Relaxed crystal structures

AuSe6Br2 (P-1), relaxed in rev-vdW-DF2:
{"group": "P-1", "cell": {"a": 4.238, "b": 7.76, "c": 7.996, "alpha": 66.7, "beta": 89.92, "gamma": 81.43}, "sites": [["Au", "1a", 0, 0, 0], ["Se", "2i", 0.0924, 0.5159, 0.7708], ["Se", "2i", 0.1604, 0.7139, 0.2961], ["Se", "2i", 0.169, 0.2124, 0.482], ["Br", "2i", 0.4371, 0.8259, 0.8537]]}

AuTe2Br (Cmcm), relaxed in rev-vdW-DF2:
{"group": "Cmcm", "cell": {"a": 4.092, "b": 12.569, "c": 8.914}, "sites": [["Au", "4c", 0, 0.0849, 0.25], ["Te", "8f", 0, 0.6067, 0.0514], ["Br", "4c", 0, 0.8318, 0.25]]}

AuSe (C2/m), relaxed in rev-vdW-DF2:
{"group": "C2/m", "cell": {"a": 8.118, "b": 3.747, "c": 6.444, "beta": 107.48}, "sites": [["Au", "2a", 0, 0, 0], ["Au", "2d", 0, 0.5, 0.5], ["Se", "4i", 0.1654, 0.5, 0.2362]]}

Mo3Se2Br (P21/m), relaxed in rev-vdW-DF2:
{"group": "P2_1/m", "cell": {"a": 8.601, "b": 4.476, "c": 8.528, "beta": 120.15}, "sites": [["Mo", "2e", 0.1453, 0.25, 0.2023], ["Mo", "2e", 0.8044, 0.25, 0.9471], ["Mo", "2e", 0.0519, 0.25, 0.8514], ["Br", "2e", 0.4056, 0.25, 0.1094], ["Se", "2e", 0.8974, 0.25, 0.2901], ["Se", "2e", 0.7134, 0.25, 0.6055]]}

Zr2SeBr5 (Amm2), relaxed in rev-vdW-DF2:
{"group": "Amm2", "cell": {"a": 6.385, "b": 11.537, "c": 6.681}, "sites": [["Zr", "4c", 0.242, 0, 0], ["Se", "2a", 0, 0, 0.307], ["Br", "4d", 0, 0.1585, 0.8124], ["Br", "2b", 0.5, 0, 0.6717], ["Br", "4e", 0.5, 0.1653, 0.1465]]}

Hf2SeBr5 (Amm2), relaxed in rev-vdW-DF2:
{"group": "Amm2", "cell": {"a": 6.314, "b": 11.51, "c": 6.677}, "sites": [["Hf", "4c", 0.2417, 0, 0], ["Se", "2a", 0, 0, 0.3059], ["Br", "4d", 0, 0.1577, 0.8139], ["Br", "2b", 0.5, 0, 0.6738], ["Br", "4e", 0.5, 0.1644, 0.1439]]}

Hf2SeBr5 (Amm2), relaxed in r2SCAN+rVV10:
{"group": "Amm2", "cell": {"a": 6.304, "b": 11.525, "c": 6.681}, "sites": [["Hf", "4c", 0.2415, 0, 0], ["Se", "2a", 0, 0, 0.3037], ["Br", "4d", 0, 0.157, 0.8154], ["Br", "2b", 0.5, 0, 0.6759], ["Br", "4e", 0.5, 0.1633, 0.1435]]}

LiAu2Br4 (P-42m), relaxed in rev-vdW-DF2:
{"group": "P-42m", "cell": {"a": 6.207, "c": 5.447}, "sites": [["Li", "1d", 0.5, 0.5, 0], ["Au", "2g", 0, 0, 0.2471], ["Br", "4n", 0.2757, 0.2757, 0.286]]}

TaSeBr2 (Cmcm), relaxed in rev-vdW-DF2:
{"group": "Cmcm", "cell": {"a": 11.445, "b": 6.586, "c": 5.883}, "sites": [["Ta", "4a", 0, 0, 0], ["Se", "4c", 0, 0.3135, 0.25], ["Br", "8g", 0.1649, 0.8322, 0.25]]}

Hf2SeBr5 (Cm), relaxed in rev-vdW-DF2:
{"group": "Cm", "cell": {"a": 19.887, "b": 3.656, "c": 6.359, "beta": 91.5}, "sites": [["Hf", "2a", 0.913, 0, 0], ["Hf", "2a", 0.5935, 0, 0.0338], ["Se", "2a", 0.0265, 0, 0.2438], ["Br", "2a", 0.477, 0, 0.7502], ["Br", "2a", 0.3641, 0, 0.2588], ["Br", "2a", 0.1368, 0, 0.7586], ["Br", "2a", 0.695, 0, 0.2639], ["Br", "2a", 0.8139, 0, 0.7514]]}

Hf2SeBr5 (Cm), relaxed in rev-vdW-DF2:
{"group": "Cm", "cell": {"a": 6.551, "b": 11.348, "c": 6.673, "beta": 107.74}, "sites": [["Hf", "4b", 0, 0.1444, 0], ["Se", "2a", 0.2273, 0, 0.2634], ["Br", "2a", 0.7404, 0, 0.7293], ["Br", "4b", 0.2297, 0.3273, 0.2242], ["Br", "4b", 0.7374, 0.3249, 0.7514]]}

Hf3Se2Br6 (P2/m), relaxed in rev-vdW-DF2:
{"group": "P2/m", "cell": {"a": 12.999, "b": 3.651, "c": 6.353, "beta": 91.7}, "sites": [["Hf", "1a", 0, 0, 0], ["Hf", "2n", 0.7462, 0.5, -0.006], ["Se", "2n", 0.9166, 0.5, 0.2436], ["Br", "2m", 0.835, 0, 0.727], ["Br", "2m", 0.6653, 0, 0.2451], ["Br", "2n", 0.5941, 0.5, 0.7418]]}
